Relaxed structures from a DFT study of these cases:
- HfCl4 adsorbed on a full inhibitor layer of 1,3-diisopropylimidazol-2-ylidene (bound by IiPr → C9H15N2* + ½ H2; 1.3 per nm²) on bare W(110)
- the reaction HfCl4 → HfCl3* + Cl* at a full inhibitor layer of 1,3-diisopropylimidazol-2-ylidene (bound by IiPr → C9H15N2* + ½ H2; 1.3 per nm²) on bare W(110)
- HfCl4 adsorbed on a full inhibitor layer of 1,3-diisopropylimidazol-2-ylidene (bound by IiPr → C9H15N2* + ½ H2; 1.3 per nm²), less one molecule per cell, on bare W(110)
- the reaction HfCl4 → HfCl3* + Cl* at a full inhibitor layer of 1,3-diisopropylimidazol-2-ylidene (bound by IiPr → C9H15N2* + ½ H2; 1.3 per nm²), less one molecule per cell, on bare W(110)

They can include metastable forms and reference structures, such as a clean host or a free molecule. Learned potentials proposed many of the starting structures, and made any amorphous part.

A slab (C18Cl4H30HfN4W84), relaxed in r2SCAN+rVV10 with the first 42 atoms held:
141
Lattice="12.9382 0 0 -5.9863 11.47 0 0 0 27.5" pbc="T T F"
W 3.862 0.273 6
W 11.586 0.819 6
W 6.373 1.365 6
W 1.159 1.912 6
W 8.883 2.458 6
W 3.669 3.004 6
W -1.545 3.55 6
W 6.179 4.096 6
W 0.965 4.643 6
W 8.69 5.189 6
W 3.476 5.735 6
W -1.738 6.281 6
W 5.986 6.827 6
W 0.772 7.374 6
W 8.497 7.92 6
W 3.283 8.466 6
W -1.931 9.012 6
W 5.793 9.558 6
W 0.579 10.104 6
W -4.635 10.651 6
W 3.09 11.197 6
W 0 0 8.235
W 7.724 0.546 8.235
W 2.51 1.092 8.235
W 10.235 1.639 8.235
W 5.021 2.185 8.235
W -0.193 2.731 8.235
W 7.531 3.277 8.235
W 2.317 3.823 8.235
W 10.042 4.37 8.235
W 4.828 4.916 8.235
W -0.386 5.462 8.235
W 7.338 6.008 8.235
W 2.124 6.554 8.235
W -3.09 7.101 8.235
W 4.635 7.647 8.235
W -0.579 8.193 8.235
W 7.145 8.739 8.235
W 1.931 9.285 8.235
W -3.283 9.832 8.235
W 4.441 10.378 8.235
W -0.772 10.924 8.235
W -1.748 6.296 10.423
W 3.092 11.179 10.447
W 3.855 0.285 10.482
W 11.589 0.812 10.469
W 6.368 1.363 10.475
W 1.158 1.908 10.478
W 8.877 2.434 10.46
W 3.678 3.024 10.483
W -1.55 3.556 10.452
W 6.182 4.092 10.483
W 0.972 4.644 10.47
W 8.694 5.193 10.471
W 3.45 5.72 10.467
W 5.959 6.809 10.479
W 0.762 7.375 10.467
W 8.499 7.919 10.472
W 3.272 8.444 10.495
W -1.926 9.025 10.497
W 5.787 9.56 10.459
W 0.59 10.108 10.486
W -4.634 10.641 10.471
W 2.434 1.062 12.628
W 10.215 1.638 12.568
W 10.049 4.374 12.593
W -0.428 5.496 12.587
W 4.603 7.586 12.6
W -0.576 8.207 12.637
W 7.138 8.702 12.626
W 1.95 9.252 12.606
W 4.47 10.334 12.643
W 12.884 0.01 12.678
W 7.734 0.507 12.693
W 5.048 2.166 12.664
W -0.291 2.754 12.682
W 7.623 3.3 12.663
W 2.337 3.815 12.659
W 7.34 5.982 12.74
W -3.078 7.092 12.692
W -3.266 9.893 12.71
W 4.851 4.892 12.793
W 2.075 6.499 12.809
W -0.763 10.935 12.782
C 6.987 2.144 14.3
C -4.078 8.764 14.301
H 4.88 10.31 14.649
C 5.915 10.798 14.617
N 5.594 2.216 14.719
C 6.999 7.459 14.718
N 7.461 8.819 14.702
C 5.14 0.853 14.824
N 7.492 0.851 14.782
C 8.177 6.575 14.752
N -3.585 7.454 14.758
C 0.323 11.461 14.829
Cl 2.151 2.748 14.971
Hf 0.588 4.7 15.017
C 5.153 4.662 15
H 9.537 0.79 15.065
H -0.843 7.984 15.057
H 11.73 0.253 15.174
Cl -1.001 2.683 15.157
H 6.11 5.125 15.263
H 6.095 7.259 15.281
H 4.26 0.666 15.425
H 8.239 5.744 15.447
Cl 2.149 6.653 15.353
H 0.383 10.578 15.448
H 4.385 5.268 15.494
C 6.803 9.913 15.502
H -4.481 11.288 15.481
H 2.614 9.992 15.554
C 8.669 0.692 15.727
C 5.138 3.293 15.665
H -1.835 9.289 15.764
H 4.113 3.016 15.865
H -2.347 6.289 15.899
C -1.516 8.252 15.89
C -2.705 7.32 15.961
H 6.206 9.374 16.249
C -5.1 10.767 16.214
H 8.766 2.757 16.334
C 2.698 10.768 16.322
H 0.371 0.043 16.821
C 8.784 1.765 16.786
H -0.924 8.144 16.799
H 3.651 10.623 16.834
H 6.9 3.614 16.886
H -4.456 10.174 16.859
C 5.876 3.261 16.99
H 1.903 10.634 17.059
Cl -0.324 5.267 17.195
H 9.752 1.646 17.277
H 8.543 6.945 17.294
C -3.456 7.499 17.273
H 5.881 2.261 17.432
H 8.004 1.688 17.542
H -3.667 8.548 17.479
H 5.357 3.928 17.68
H -2.827 7.12 18.08

A slab (C18H30N4W84), relaxed in r2SCAN+rVV10 with the first 42 atoms held:
136
Lattice="12.9382 0 0 -5.9863 11.47 0 0 0 25" pbc="T T F"
W 3.862 0.273 6
W 11.586 0.819 6
W 6.373 1.365 6
W 1.159 1.912 6
W 8.883 2.458 6
W 3.669 3.004 6
W -1.545 3.55 6
W 6.179 4.096 6
W 0.965 4.643 6
W 8.69 5.189 6
W 3.476 5.735 6
W -1.738 6.281 6
W 5.986 6.827 6
W 0.772 7.374 6
W 8.497 7.92 6
W 3.283 8.466 6
W -1.931 9.012 6
W 5.793 9.558 6
W 0.579 10.104 6
W -4.635 10.651 6
W 3.09 11.197 6
W 0 0 8.235
W 7.724 0.546 8.235
W 2.51 1.092 8.235
W 10.235 1.639 8.235
W 5.021 2.185 8.235
W -0.193 2.731 8.235
W 7.531 3.277 8.235
W 2.317 3.823 8.235
W 10.042 4.37 8.235
W 4.828 4.916 8.235
W -0.386 5.462 8.235
W 7.338 6.008 8.235
W 2.124 6.554 8.235
W -3.09 7.101 8.235
W 4.635 7.647 8.235
W -0.579 8.193 8.235
W 7.145 8.739 8.235
W 1.931 9.285 8.235
W -3.283 9.832 8.235
W 4.441 10.378 8.235
W -0.772 10.924 8.235
W 3.85 0.275 10.462
W 11.586 0.818 10.476
W 6.374 1.357 10.477
W 1.156 1.907 10.484
W 8.873 2.442 10.476
W 3.668 3.015 10.469
W -1.549 3.551 10.463
W 6.183 4.092 10.49
W 0.957 4.636 10.471
W 8.69 5.19 10.484
W 3.468 5.724 10.474
W -1.735 6.275 10.456
W 5.973 6.825 10.461
W 0.768 7.369 10.468
W 8.505 7.908 10.474
W 3.282 8.471 10.478
W -1.926 9.007 10.492
W 5.792 9.575 10.464
W 0.584 10.111 10.478
W -4.636 10.63 10.472
W 3.094 11.189 10.452
W 2.453 1.052 12.62
W 10.218 1.667 12.594
W 5.005 2.134 12.629
W -0.187 2.738 12.644
W 10.052 4.359 12.61
W -0.381 5.445 12.618
W 2.097 6.567 12.607
W 4.583 7.621 12.613
W -0.569 8.172 12.625
W 7.118 8.695 12.623
W 1.949 9.28 12.618
W 12.889 0.037 12.709
W 7.733 0.528 12.69
W 7.554 3.294 12.73
W 2.326 3.788 12.69
W 4.765 4.946 12.705
W 7.3 5.96 12.75
W -3.07 7.071 12.715
W -3.28 9.867 12.707
W 4.467 10.36 12.663
W -0.78 10.883 12.764
C 6.71 2.155 14.322
C -4.132 8.725 14.283
C 3.788 4.273 14.628
C 4.817 0.889 14.73
N 5.301 2.24 14.713
H 2.701 3.921 14.701
C 6.923 7.453 14.694
N 7.409 8.806 14.691
H 4.879 10.496 14.7
C 5.96 10.863 14.661
N 7.167 0.815 14.768
C 8.078 6.543 14.77
N -3.656 7.405 14.772
C -0.034 11.445 14.818
H 11.861 0.343 15.203
H 3.706 5.233 15.151
H 6.006 7.276 15.246
H 3.885 0.716 15.256
H 2.576 10.114 15.335
H -1.033 8.233 15.389
H 9.071 1.151 15.465
C 4.601 3.321 15.514
H -1.531 5.802 15.541
H 8.103 5.757 15.515
C 6.772 9.886 15.523
H -0.02 10.648 15.55
H 6.376 4.506 15.733
H -4.44 11.159 15.683
C 8.16 0.709 15.887
H -2.222 9.439 15.901
C -2.899 7.38 16.067
C -1.824 8.448 16.119
H 3.934 2.75 16.17
H 6.113 9.331 16.203
C 2.44 10.724 16.234
H 9.915 5.2 16.265
C -2.29 6.007 16.302
C -5.107 10.602 16.345
C 5.587 4.099 16.367
H 5.061 4.925 16.849
H -3.653 7.587 16.842
H 1.635 10.297 16.836
H 3.36 10.662 16.82
H 7.777 2.569 16.905
H -4.516 9.895 16.931
H -5.592 11.303 17.026
C 7.746 1.501 17.112
H 6.028 3.48 17.142
H -1.374 8.444 17.114
H -1.812 5.988 17.282
H 6.739 1.224 17.438
H 8.434 1.29 17.933

A slab (C18H30N4W84), relaxed in r2SCAN+rVV10 with the first 42 atoms held:
136
Lattice="12.9382 0 0 -5.9863 11.47 0 0 0 25" pbc="T T F"
W 3.862 0.273 6
W 11.586 0.819 6
W 6.373 1.365 6
W 1.159 1.912 6
W 8.883 2.458 6
W 3.669 3.004 6
W -1.545 3.55 6
W 6.179 4.096 6
W 0.965 4.643 6
W 8.69 5.189 6
W 3.476 5.735 6
W -1.738 6.281 6
W 5.986 6.827 6
W 0.772 7.374 6
W 8.497 7.92 6
W 3.283 8.466 6
W -1.931 9.012 6
W 5.793 9.558 6
W 0.579 10.104 6
W -4.635 10.651 6
W 3.09 11.197 6
W 0 0 8.235
W 7.724 0.546 8.235
W 2.51 1.092 8.235
W 10.235 1.639 8.235
W 5.021 2.185 8.235
W -0.193 2.731 8.235
W 7.531 3.277 8.235
W 2.317 3.823 8.235
W 10.042 4.37 8.235
W 4.828 4.916 8.235
W -0.386 5.462 8.235
W 7.338 6.008 8.235
W 2.124 6.554 8.235
W -3.09 7.101 8.235
W 4.635 7.647 8.235
W -0.579 8.193 8.235
W 7.145 8.739 8.235
W 1.931 9.285 8.235
W -3.283 9.832 8.235
W 4.441 10.378 8.235
W -0.772 10.924 8.235
W 3.848 0.274 10.458
W 11.584 0.817 10.481
W 6.374 1.357 10.474
W 1.155 1.907 10.485
W 8.872 2.44 10.474
W 3.667 3.016 10.47
W -1.549 3.552 10.462
W 6.183 4.092 10.489
W 0.958 4.636 10.473
W 8.69 5.191 10.479
W 3.469 5.723 10.477
W -1.734 6.276 10.454
W 5.973 6.825 10.462
W 0.77 7.367 10.468
W 8.505 7.909 10.474
W 3.283 8.471 10.48
W -1.927 9.005 10.488
W 5.79 9.575 10.468
W 0.587 10.111 10.477
W -4.639 10.63 10.472
W 3.092 11.189 10.458
W 2.454 1.054 12.614
W 10.216 1.671 12.596
W 5.006 2.135 12.626
W -0.184 2.74 12.644
W 10.051 4.364 12.598
W -0.381 5.445 12.62
W 2.098 6.562 12.612
W 4.585 7.619 12.614
W -0.566 8.172 12.621
W 7.118 8.695 12.624
W 1.957 9.274 12.619
W 12.888 0.037 12.714
W 7.735 0.525 12.71
W 7.552 3.296 12.711
W 2.33 3.786 12.7
W 4.764 4.941 12.713
W 7.302 5.962 12.745
W -3.067 7.074 12.714
W -3.28 9.866 12.703
W 4.465 10.357 12.677
W -0.778 10.885 12.74
C 6.745 2.16 14.324
C -4.125 8.727 14.282
C 4.867 0.858 14.717
N 5.335 2.219 14.701
H 2.741 3.866 14.732
C 3.816 4.244 14.655
C 6.936 7.446 14.693
N 7.417 8.801 14.691
H 4.879 10.513 14.722
C 5.968 10.857 14.667
N 7.222 0.836 14.784
C 8.095 6.54 14.764
N -3.643 7.409 14.771
C 0.047 11.435 14.76
H 9.894 1.499 15.082
H 11.896 0.342 15.203
H 3.727 5.197 15.19
H 6.023 7.265 15.249
H 3.955 0.667 15.27
H -1.021 8.235 15.384
H 0.089 10.599 15.448
C 4.673 3.303 15.518
H -1.518 5.807 15.539
H 8.127 5.755 15.509
C 6.776 9.875 15.526
H 6.309 4.677 15.553
H -4.439 11.152 15.7
H 8.903 2.684 15.932
H -2.209 9.444 15.893
H 2.506 11.126 15.876
C 8.101 0.675 15.986
C 9.255 1.651 15.962
C -2.886 7.385 16.064
C -1.811 8.453 16.114
H 4.051 2.75 16.232
H 6.114 9.317 16.2
C 5.714 4.112 16.273
H 9.93 5.206 16.269
C -2.275 6.014 16.301
C -5.106 10.587 16.355
H 9.877 1.505 16.848
H -3.639 7.593 16.84
H 6.383 3.488 16.86
H 5.205 4.808 16.942
H -4.514 9.878 16.937
H -5.594 11.282 17.041
H -1.36 8.45 17.108
H 6.478 0.094 17.33
C 7.328 0.775 17.297
H -1.794 5.996 17.281
H 6.964 1.788 17.468
H 7.995 0.52 18.121

A slab (C18Cl4H30HfN4W84), relaxed in r2SCAN+rVV10 with the first 42 atoms held:
141
Lattice="12.9382 0 0 -5.9863 11.47 0 0 0 27.5" pbc="T T F"
W 3.862 0.273 6
W 11.586 0.819 6
W 6.373 1.365 6
W 1.159 1.912 6
W 8.883 2.458 6
W 3.669 3.004 6
W -1.545 3.55 6
W 6.179 4.096 6
W 0.965 4.643 6
W 8.69 5.189 6
W 3.476 5.735 6
W -1.738 6.281 6
W 5.986 6.827 6
W 0.772 7.374 6
W 8.497 7.92 6
W 3.283 8.466 6
W -1.931 9.012 6
W 5.793 9.558 6
W 0.579 10.104 6
W -4.635 10.651 6
W 3.09 11.197 6
W 0 0 8.235
W 7.724 0.546 8.235
W 2.51 1.092 8.235
W 10.235 1.639 8.235
W 5.021 2.185 8.235
W -0.193 2.731 8.235
W 7.531 3.277 8.235
W 2.317 3.823 8.235
W 10.042 4.37 8.235
W 4.828 4.916 8.235
W -0.386 5.462 8.235
W 7.338 6.008 8.235
W 2.124 6.554 8.235
W -3.09 7.101 8.235
W 4.635 7.647 8.235
W -0.579 8.193 8.235
W 7.145 8.739 8.235
W 1.931 9.285 8.235
W -3.283 9.832 8.235
W 4.441 10.378 8.235
W -0.772 10.924 8.235
W -1.75 6.283 10.437
W 3.092 11.186 10.444
W 3.852 0.284 10.471
W 11.593 0.823 10.481
W 6.372 1.361 10.473
W 1.156 1.903 10.473
W 8.879 2.442 10.471
W 3.679 3.029 10.473
W -1.548 3.557 10.482
W 6.181 4.093 10.488
W 0.976 4.636 10.482
W 8.687 5.194 10.469
W 3.456 5.731 10.453
W 5.961 6.817 10.474
W 0.761 7.378 10.462
W 8.5 7.913 10.472
W 3.279 8.462 10.485
W -1.93 9.015 10.494
W 5.793 9.567 10.459
W 0.586 10.114 10.485
W -4.635 10.633 10.459
W 2.442 1.051 12.58
W 10.199 1.587 12.585
W 2.34 3.852 12.644
W 10.075 4.373 12.641
W -0.394 5.519 12.623
W 4.623 7.614 12.593
W -0.573 8.208 12.631
W 7.14 8.705 12.63
W 1.947 9.281 12.596
W 7.732 0.533 12.709
W 5.016 2.17 12.663
W 7.575 3.288 12.664
W 7.335 5.973 12.729
W 2.114 6.553 12.738
W -3.081 7.067 12.699
W -3.264 9.874 12.706
W 4.479 10.357 12.66
W 6.908 11.466 12.676
W -0.189 2.764 12.752
W 4.841 4.918 12.789
W -0.782 10.917 12.76
C 6.83 2.16 14.324
C -4.072 8.737 14.301
Cl 10.863 2.843 14.608
C 5.963 10.837 14.641
N 5.428 2.249 14.731
C 8.155 6.555 14.745
C 6.986 7.452 14.709
N 7.464 8.809 14.703
H 4.904 10.411 14.69
N 7.284 0.824 14.782
C 4.935 0.905 14.775
N -3.596 7.42 14.767
C 0.085 11.462 14.811
Cl 1.471 2.613 14.881
C 5.149 4.701 14.999
Hf 0.846 5.009 14.991
H -0.894 8.019 15.101
H 11.825 0.31 15.188
H 4.022 0.734 15.332
H 6.169 4.936 15.322
H 6.076 7.256 15.265
H 9.227 1.023 15.423
H 3.746 3.157 15.397
H 8.205 5.715 15.43
Cl 2.225 6.979 15.352
H 2.566 10.049 15.389
H 4.491 5.418 15.504
C 6.828 9.912 15.514
H 0.111 10.616 15.484
H -4.408 11.219 15.504
C 4.807 3.333 15.56
C 8.301 0.68 15.883
H -2.354 6.244 15.892
H -1.894 9.258 15.891
C -2.731 7.267 15.98
C -1.559 8.221 15.956
C -5.047 10.721 16.236
H 6.216 9.377 16.252
C 2.484 10.692 16.272
H 7.951 2.602 16.789
H 3.409 10.587 16.842
H 0.454 0.01 16.851
H -0.963 8.075 16.858
H -4.422 10.101 16.875
H 1.667 10.333 16.901
C 7.998 1.553 17.081
C 5.075 3.187 17.051
Cl -0.372 4.936 17.064
H 6.087 3.49 17.314
H 8.522 6.793 17.291
C -3.506 7.394 17.286
H 4.903 2.166 17.403
H -3.773 8.428 17.501
H 7.058 1.269 17.557
H 4.381 3.843 17.581
H 8.797 1.44 17.816
H -2.87 7.038 18.098

A slab (C18Cl4H30HfN4W84), relaxed in r2SCAN+rVV10 with the first 42 atoms held:
141
Lattice="12.9382 0 0 -5.9863 11.47 0 0 0 27.5" pbc="T T F"
W 3.862 0.273 6
W 11.586 0.819 6
W 6.373 1.365 6
W 1.159 1.912 6
W 8.883 2.458 6
W 3.669 3.004 6
W -1.545 3.55 6
W 6.179 4.096 6
W 0.965 4.643 6
W 8.69 5.189 6
W 3.476 5.735 6
W -1.738 6.281 6
W 5.986 6.827 6
W 0.772 7.374 6
W 8.497 7.92 6
W 3.283 8.466 6
W -1.931 9.012 6
W 5.793 9.558 6
W 0.579 10.104 6
W -4.635 10.651 6
W 3.09 11.197 6
W 0 0 8.235
W 7.724 0.546 8.235
W 2.51 1.092 8.235
W 10.235 1.639 8.235
W 5.021 2.185 8.235
W -0.193 2.731 8.235
W 7.531 3.277 8.235
W 2.317 3.823 8.235
W 10.042 4.37 8.235
W 4.828 4.916 8.235
W -0.386 5.462 8.235
W 7.338 6.008 8.235
W 2.124 6.554 8.235
W -3.09 7.101 8.235
W 4.635 7.647 8.235
W -0.579 8.193 8.235
W 7.145 8.739 8.235
W 1.931 9.285 8.235
W -3.283 9.832 8.235
W 4.441 10.378 8.235
W -0.772 10.924 8.235
W -1.75 6.282 10.436
W 3.093 11.186 10.443
W 3.852 0.284 10.471
W 11.593 0.823 10.481
W 6.372 1.361 10.473
W 1.155 1.903 10.473
W 8.879 2.442 10.471
W 3.679 3.029 10.473
W -1.548 3.556 10.482
W 6.18 4.093 10.488
W 0.976 4.636 10.48
W 8.688 5.195 10.47
W 3.457 5.73 10.453
W 5.962 6.817 10.475
W 0.762 7.377 10.463
W 8.501 7.913 10.472
W 3.28 8.461 10.484
W -1.929 9.015 10.494
W 5.794 9.567 10.458
W 0.587 10.113 10.485
W -4.635 10.633 10.46
W 2.444 1.05 12.58
W 10.2 1.588 12.584
W 2.34 3.851 12.645
W 10.073 4.374 12.641
W -0.393 5.517 12.623
W 4.624 7.613 12.592
W -0.571 8.205 12.631
W 7.141 8.704 12.632
W 1.949 9.281 12.597
W 7.733 0.53 12.707
W 5.014 2.168 12.662
W 7.576 3.286 12.662
W 7.335 5.974 12.732
W 2.117 6.549 12.737
W -3.078 7.066 12.699
W -3.262 9.872 12.707
W 4.48 10.356 12.66
W 6.909 11.464 12.677
W -0.19 2.764 12.75
W 4.839 4.916 12.79
W -0.778 10.916 12.764
C 6.837 2.161 14.326
C -4.069 8.739 14.307
Cl 10.863 2.844 14.608
C 5.966 10.837 14.643
N 5.434 2.248 14.73
C 8.163 6.555 14.747
C 6.993 7.449 14.714
N 7.466 8.807 14.704
H 4.903 10.42 14.692
N 7.292 0.825 14.783
C 4.942 0.903 14.777
N -3.591 7.422 14.769
C 0.094 11.464 14.812
Cl 1.477 2.619 14.883
C 5.155 4.699 14.999
Hf 0.854 5.017 14.991
H -0.91 8.082 15.096
H 11.835 0.312 15.189
H 4.03 0.729 15.334
H 6.176 4.935 15.319
Cl 2.234 6.986 15.348
H 6.084 7.25 15.271
H 9.247 0.996 15.4
H 3.754 3.154 15.412
H 8.215 5.713 15.427
H 2.547 10.038 15.405
H 4.497 5.416 15.506
C 6.824 9.906 15.517
H 0.12 10.618 15.486
H -4.412 11.216 15.527
C 4.817 3.331 15.563
C 8.32 0.678 15.876
H -2.323 6.253 15.873
H -1.921 9.276 15.934
C -2.72 7.266 15.978
C -1.567 8.244 15.965
H 6.206 9.369 16.247
C -5.054 10.709 16.251
C 2.482 10.692 16.28
H 8.014 2.618 16.759
H 3.409 10.577 16.845
H -0.957 8.083 16.856
H -4.431 10.082 16.885
H 1.663 10.354 16.919
H -5.542 11.46 16.873
C 5.107 3.184 17.05
C 8.05 1.572 17.066
Cl -0.369 4.946 17.063
H 6.125 3.484 17.295
H 8.572 6.708 17.305
C -3.492 7.359 17.289
H 4.939 2.163 17.403
H -3.816 8.377 17.501
H 7.116 1.31 17.564
H 4.424 3.84 17.593
H 8.862 1.458 17.787
H -2.83 7.043 18.096

A slab (C9Cl4H15HfN2W84), relaxed in r2SCAN+rVV10 with the first 42 atoms held:
115
Lattice="12.9382 0 0 -5.9863 11.47 0 0 0 25" pbc="T T F"
W 3.862 0.273 6
W 11.586 0.819 6
W 6.373 1.365 6
W 1.159 1.912 6
W 8.883 2.458 6
W 3.669 3.004 6
W -1.545 3.55 6
W 6.179 4.096 6
W 0.965 4.643 6
W 8.69 5.189 6
W 3.476 5.735 6
W -1.738 6.281 6
W 5.986 6.827 6
W 0.772 7.374 6
W 8.497 7.92 6
W 3.283 8.466 6
W -1.931 9.012 6
W 5.793 9.558 6
W 0.579 10.104 6
W -4.635 10.651 6
W 3.09 11.197 6
W 0 0 8.235
W 7.724 0.546 8.235
W 2.51 1.092 8.235
W 10.235 1.639 8.235
W 5.021 2.185 8.235
W -0.193 2.731 8.235
W 7.531 3.277 8.235
W 2.317 3.823 8.235
W 10.042 4.37 8.235
W 4.828 4.916 8.235
W -0.386 5.462 8.235
W 7.338 6.008 8.235
W 2.124 6.554 8.235
W -3.09 7.101 8.235
W 4.635 7.647 8.235
W -0.579 8.193 8.235
W 7.145 8.739 8.235
W 1.931 9.285 8.235
W -3.283 9.832 8.235
W 4.441 10.378 8.235
W -0.772 10.924 8.235
W 3.707 2.988 10.436
W 0.934 4.663 10.434
W 3.85 0.265 10.475
W 11.595 0.829 10.5
W 6.376 1.361 10.476
W 1.152 1.899 10.473
W 8.878 2.453 10.471
W -1.549 3.544 10.472
W 6.187 4.106 10.489
W 8.695 5.191 10.478
W 3.476 5.734 10.462
W -1.739 6.282 10.458
W 5.966 6.817 10.476
W 0.779 7.381 10.477
W 8.503 7.91 10.468
W 3.275 8.458 10.499
W -1.936 8.998 10.482
W 5.789 9.572 10.466
W 0.58 10.105 10.472
W -4.629 10.649 10.492
W 3.086 11.191 10.474
W 2.309 3.831 12.454
W 7.74 0.524 12.635
W 10.214 1.665 12.606
W 5.03 2.171 12.608
W 7.541 3.254 12.632
W 10.029 4.356 12.608
W -0.405 5.469 12.568
W 4.584 7.612 12.605
W -0.582 8.214 12.625
W 7.126 8.687 12.611
W 1.95 9.292 12.644
W -0.756 10.908 12.615
W 12.912 0.041 12.706
W 2.496 1.071 12.736
W 7.329 5.963 12.74
W -3.079 7.089 12.701
W -3.263 9.878 12.705
W 4.466 10.358 12.699
W -0.193 2.741 12.771
W 4.816 4.9 12.774
W 2.105 6.557 12.765
C -4.106 8.723 14.281
C 5.98 10.842 14.644
C 6.985 7.395 14.709
N 7.425 8.762 14.677
H 4.875 10.563 14.727
C 8.161 6.531 14.77
N -3.598 7.417 14.766
Hf 2.359 3.861 14.991
H 11.958 0.334 15.173
Cl 3.246 1.529 15.237
H -0.909 8.135 15.228
Cl 1.66 6.232 15.337
H 6.076 7.186 15.258
Cl 0.027 3.04 15.39
Cl 4.719 4.656 15.361
H -1.566 5.716 15.424
H 8.199 5.709 15.473
C 6.744 9.824 15.509
H -2.021 9.419 15.748
H -4.458 11.058 15.822
C -2.777 7.392 16.024
C -1.663 8.417 15.98
H 6.039 9.248 16.117
C -2.212 6.002 16.259
H 9.961 5.234 16.375
C -5.178 10.493 16.413
H -3.478 7.651 16.831
H -1.152 8.429 16.944
H -4.64 9.758 17.015
H -5.69 11.184 17.085
H -1.604 6.008 17.165

A slab (C9Cl4H15HfN2W84), relaxed in r2SCAN+rVV10 with the first 42 atoms held:
115
Lattice="12.9382 0 0 -5.9863 11.47 0 0 0 25" pbc="T T F"
W 3.862 0.273 6
W 11.586 0.819 6
W 6.373 1.365 6
W 1.159 1.912 6
W 8.883 2.458 6
W 3.669 3.004 6
W -1.545 3.55 6
W 6.179 4.096 6
W 0.965 4.643 6
W 8.69 5.189 6
W 3.476 5.735 6
W -1.738 6.281 6
W 5.986 6.827 6
W 0.772 7.374 6
W 8.497 7.92 6
W 3.283 8.466 6
W -1.931 9.012 6
W 5.793 9.558 6
W 0.579 10.104 6
W -4.635 10.651 6
W 3.09 11.197 6
W 0 0 8.235
W 7.724 0.546 8.235
W 2.51 1.092 8.235
W 10.235 1.639 8.235
W 5.021 2.185 8.235
W -0.193 2.731 8.235
W 7.531 3.277 8.235
W 2.317 3.823 8.235
W 10.042 4.37 8.235
W 4.828 4.916 8.235
W -0.386 5.462 8.235
W 7.338 6.008 8.235
W 2.124 6.554 8.235
W -3.09 7.101 8.235
W 4.635 7.647 8.235
W -0.579 8.193 8.235
W 7.145 8.739 8.235
W 1.931 9.285 8.235
W -3.283 9.832 8.235
W 4.441 10.378 8.235
W -0.772 10.924 8.235
W 3.866 0.277 10.472
W 11.579 0.816 10.481
W 6.376 1.377 10.48
W 1.157 1.904 10.467
W 8.88 2.453 10.464
W 3.672 3.014 10.485
W -1.546 3.553 10.45
W 6.185 4.096 10.49
W 0.973 4.65 10.478
W 8.684 5.191 10.491
W 3.46 5.736 10.468
W -1.732 6.277 10.456
W 5.975 6.831 10.464
W 0.771 7.385 10.47
W 8.504 7.905 10.477
W 3.284 8.471 10.485
W -1.936 8.997 10.481
W 5.792 9.574 10.467
W 0.577 10.106 10.469
W -4.633 10.637 10.475
W 3.079 11.19 10.466
W 7.739 0.49 12.616
W 2.478 1.076 12.623
W 10.227 1.648 12.568
W -0.21 2.743 12.617
W 2.251 3.755 12.642
W 10.07 4.382 12.596
W -0.4 5.469 12.601
W 4.632 7.677 12.612
W -0.566 8.195 12.631
W 7.137 8.708 12.625
W -0.759 10.902 12.615
W 12.899 0.052 12.705
W 5.03 2.174 12.73
W 7.579 3.226 12.713
W 4.804 4.933 12.682
W 2.144 6.57 12.662
W -3.088 7.082 12.705
W 1.975 9.268 12.651
W -3.251 9.879 12.698
W 4.478 10.365 12.705
W 7.293 5.943 12.818
C -4.097 8.734 14.273
Cl 3.019 5.082 14.59
C 6.935 7.531 14.718
N 7.455 8.861 14.686
H 4.908 10.528 14.744
C 5.986 10.899 14.661
C 8.052 6.581 14.835
N -3.649 7.413 14.77
Hf 6.004 4.038 15.058
H 11.89 0.389 15.183
Cl 4.718 1.993 15.295
Cl 8.165 2.987 15.28
H 6.016 7.392 15.271
H -0.943 8.098 15.268
H -1.605 5.707 15.493
C 6.84 9.957 15.521
H -4.364 11.245 15.614
H 8.068 5.912 15.692
H -2.042 9.402 15.758
C -2.835 7.389 16.036
C -1.705 8.396 16.004
H 6.211 9.412 16.234
C -2.295 5.992 16.293
C -5.02 10.696 16.292
H 9.865 5.232 16.355
H -3.543 7.662 16.833
H -4.415 10.004 16.881
Cl 5.621 5.351 17.017
H -1.214 8.41 16.978
H -5.492 11.406 16.972
H -1.746 5.988 17.235
